Relaxed surfaces of LiMgZnAlS4 (Pc)

Miller indices refer to the conventional cell with roughly a = 6.3 Å, b = 6.6 Å, c = 10.1 Å, beta = 128.5°. A slab's termination, or an adsorbate's site, needn't be the most stable one. Unless it was free, the lattice is the bulk crystal's, which may come from another functional.

A (011) slab (6 Al, 6 Li, 6 Mg, 24 S and 6 Zn atoms), relaxed in r2SCAN with the first 16 atoms held:
48
Lattice="6.2889 0 0 -0.0048 10.2804 0 0 0 28.6196" pbc="T T F"
Li 3.132 4.895 12.229
S 0.693 4.889 12.336
Zn 6.246 2.687 12.653
S 3.904 2.637 12.758
Zn 3.099 8.483 13.428
S 0.757 8.372 13.46
Al 6.254 6.315 13.932
S 3.995 6.39 13.928
S 0.853 1.848 14.635
Al 3.112 1.831 14.708
S 3.806 9.996 15.083
Mg 6.263 9.92 15.181
Mg 3.121 5.486 16.016
S 0.664 5.595 15.957
S 3.84 3.169 16.379
Li 6.279 3.276 16.39
S 0.614 0.645 7.201
Li 2.964 0.394 7.354
S 3.867 8.498 7.6
Zn 5.983 9.067 8.037
S 0.716 4.124 8.314
Al 6.285 2.045 8.801
S 3.979 2.072 8.825
Zn 2.868 4.037 8.909
S 0.831 7.824 9.592
Al 3.095 7.855 9.564
Mg 6.253 5.609 10.088
S 3.803 5.733 10.064
S 0.663 1.337 10.869
Mg 3.123 1.166 10.957
S 3.835 9.142 11.296
Li 6.283 9.28 11.35
Li 3.143 9.17 17.272
S 0.692 9.189 17.414
Zn 6.241 7.002 17.716
S 3.898 6.894 17.85
S 0.76 2.353 18.483
Zn 3.102 2.517 18.522
S 3.988 0.407 18.982
Al 6.255 0.296 19.073
S 0.848 6.181 19.74
Mg 6.072 4.054 19.818
Al 3.145 6.114 19.859
S 3.74 3.965 20.24
Mg 2.879 9.437 20.725
S 0.616 10.019 21.102
Li 6.076 7.798 21.231
S 3.769 7.405 21.539

A (010) slab (4 Al, 4 Li, 4 Mg, 16 S and 4 Zn atoms), relaxed in r2SCAN:
32
Lattice="6.2889 0 0 -0.0048 7.8484 0 0 0 25.4255" pbc="T T F"
S 3.851 1.871 7.145
S 3.72 5.969 7.052
Mg 5.977 5.875 7.625
Zn 5.949 1.904 7.797
Al 3.171 7.831 8.122
S 0.873 0.031 8.196
Li 3.177 3.926 8.214
S 0.724 3.835 8.44
S 3.883 7.793 10.323
Li 0.043 0.004 10.513
Al 0.02 3.92 10.605
S 4.054 3.984 10.561
S 0.824 5.796 11.541
Zn 3.177 5.92 11.515
Mg 3.192 1.934 11.557
S 0.73 2.059 11.654
S 3.872 5.983 13.772
S 3.971 1.872 13.885
Zn 0.035 1.996 13.91
Mg 0.046 5.859 13.868
Al 3.162 7.844 14.82
S 0.911 0.06 14.864
Li 3.185 3.929 14.912
S 0.741 3.869 15.102
S 3.866 7.759 16.986
Li 0.035 0.002 17.211
S 4.015 3.956 17.229
Al 0.029 3.906 17.304
Zn 2.802 5.828 17.629
Mg 2.835 1.951 17.8
S 0.704 5.795 18.281
S 0.578 2.045 18.374

A (001) slab (4 Al, 4 Li, 4 Mg, 16 S and 4 Zn atoms), relaxed in r2SCAN with the first 16 atoms held:
32
Lattice="6.2889 0 0 0 6.64 0 0 0 28.217" pbc="T T F"
S 3.811 4.407 11.084
Zn 3.104 2.168 11.17
Mg 6.268 4.433 11.206
S 0.762 2.12 11.276
S 4 1.196 13.091
Li 3.137 5.575 13.135
Al 6.259 1.151 13.151
S 0.698 5.652 13.209
S 0.669 2.233 15.008
Mg 3.126 2.207 15.13
Zn 6.25 4.472 15.095
S 3.909 4.52 15.2
S 0.858 5.444 17.015
S 3.845 0.988 17.133
Li 6.284 1.065 17.059
Al 3.117 5.489 17.075
S 0.589 2.08 6.98
S 3.909 4.54 7.329
Mg 2.829 2.393 7.556
Zn 6.1 3.996 7.697
Li 6.285 1.066 9.077
S 0.847 5.438 9.157
Al 3.119 5.479 9.209
S 3.83 0.99 9.276
S 3.81 4.424 18.938
S 0.803 2.129 19.109
Zn 3.177 2.151 19.074
Mg 6.278 4.424 19.09
Al 6.021 0.813 20.523
Li 2.984 5.793 20.804
S 3.99 1.32 21.057
S 0.624 5.591 21.116

A (032) slab (12 Al, 12 Li, 12 Mg, 48 S and 12 Zn atoms), relaxed in r2SCAN with the first 48 atoms held:
96
Lattice="6.2889 0 0 -0.0143 27.0321 0 0 0 25.9496" pbc="T T F"
S 3.835 3.685 10.989
Li 6.274 3.787 11.021
S 0.66 6.147 11.03
S 3.802 10.634 10.996
S 0.844 12.813 10.957
Al 3.102 12.782 11.026
S 0.748 19.441 11.026
Zn 3.089 19.556 11.016
Mg 3.116 6.029 11.067
Mg 6.258 10.541 11.078
Al 6.244 17.332 11.104
S 3.986 17.406 11.113
Zn 6.231 24.107 11.095
Li 3.118 26.355 11.093
S 3.89 24.038 11.189
S 0.679 26.329 11.196
Zn 3.099 2.622 12.943
S 3.831 13.783 12.917
Li 6.269 13.886 12.949
S 3.797 20.732 12.924
S 0.839 22.911 12.885
Al 6.254 0.398 13.031
S 3.995 0.472 13.041
S 0.757 2.507 12.954
Zn 6.241 7.172 13.023
Li 3.127 9.421 13.021
Mg 3.112 16.127 12.995
S 0.655 16.245 12.958
Mg 6.254 20.639 13.006
Al 3.098 22.88 12.953
S 3.899 7.104 13.116
S 0.688 9.395 13.124
S 0.848 5.977 14.813
S 3.826 23.881 14.845
Mg 6.263 3.704 14.934
S 3.806 3.798 14.852
Al 3.107 5.946 14.881
S 0.753 12.605 14.882
Zn 3.094 12.72 14.871
Li 3.122 19.519 14.948
Li 6.265 23.984 14.876
Mg 3.107 26.225 14.923
S 0.65 26.343 14.886
Al 6.249 10.496 14.959
S 3.99 10.57 14.969
S 3.895 17.202 15.044
Zn 6.236 17.271 14.951
S 0.684 19.493 15.052
S 3.875 3.718 7.208
S 3.921 24.136 7.231
S 0.692 26.284 7.166
S 0.621 6.216 7.277
Li 2.966 5.919 7.378
Zn 5.979 4.254 7.724
Al 6.012 24.43 7.787
Zn 2.875 26.065 7.758
S 0.848 2.729 9.007
Al 3.111 2.772 9.045
S 0.695 9.389 9.043
S 3.685 20.457 8.992
S 3.804 0.559 9.125
Al -0.004 7.258 9.142
S 3.977 7.274 9.126
S 0.653 22.99 9.111
Mg 6.255 0.52 9.189
S 3.863 13.815 9.211
Li 5.981 20.54 9.193
Mg 3.18 22.701 9.203
S 0.638 16.307 9.251
Li 2.998 16.032 9.369
Zn 2.852 9.19 9.567
Zn 5.975 14.34 9.675
Mg 2.868 8.996 16.427
Mg 6.059 14.019 16.498
Li 6.087 7.292 16.578
Zn 0.095 0.593 16.823
Li 2.882 2.64 16.778
S 3.769 6.848 16.797
S 0.604 9.524 16.846
S 3.724 13.851 16.84
S 0.846 16.128 16.803
S 0.728 22.695 16.768
Zn 3.062 22.765 16.766
Al 3.147 16.028 16.861
Al 6.25 20.529 16.938
S 3.976 20.668 16.922
S 3.915 0.281 16.993
S 0.567 2.724 17.042
Al 2.856 25.89 18.25
Mg 6.026 24.207 18.305
Mg 2.852 19.082 18.364
Li 6.07 17.419 18.557
S 3.773 16.962 18.774
S 0.606 19.641 18.845
S 3.695 23.944 18.784
S 0.785 26.293 18.756
